Relaxed crystal structures

Y2S3 (R-3c), relaxed in r2SCAN+rVV10:
{"group": "R-3c", "cell": {"a": 6.876, "c": 18.43}, "sites": [["Y", "12c", 0, 0, 0.3507], ["S", "18e", 0.3012, 0, 0.25]]}

Y2TeS2 (C2/c), relaxed in r2SCAN+rVV10:
{"group": "C2/c", "cell": {"a": 12.397, "b": 7.153, "c": 9.947, "beta": 140.36}, "sites": [["Y", "8f", 0.6877, -0.0245, 0.0497], ["Te", "4e", 0, 0.1779, 0.25], ["S", "8f", 0.3583, 0.8478, 0.7553]]}

YBS3 (Pna21), relaxed in r2SCAN+rVV10:
{"group": "Pna2_1", "cell": {"a": 7.136, "b": 6.115, "c": 8.686}, "sites": [["Y", "4a", 0.379, 0.0537, 0], ["B", "4a", 0.3581, 0.6025, 0.1675], ["S", "4a", 0.5096, 0.6278, 0.0028], ["S", "4a", 0.2075, 0.3641, 0.1955], ["S", "4a", 0.3243, 0.8288, 0.3016]]}

LaYS3 (Pnma), relaxed in r2SCAN+rVV10:
{"group": "Pnma", "cell": {"a": 7.422, "b": 9.983, "c": 6.762}, "sites": [["La", "4c", 0.0919, 0.25, 0.9654], ["Y", "4b", 0, 0, 0.5], ["S", "4c", 0.4459, 0.25, 0.1424], ["S", "8d", 0.3132, 0.0704, 0.6775]]}
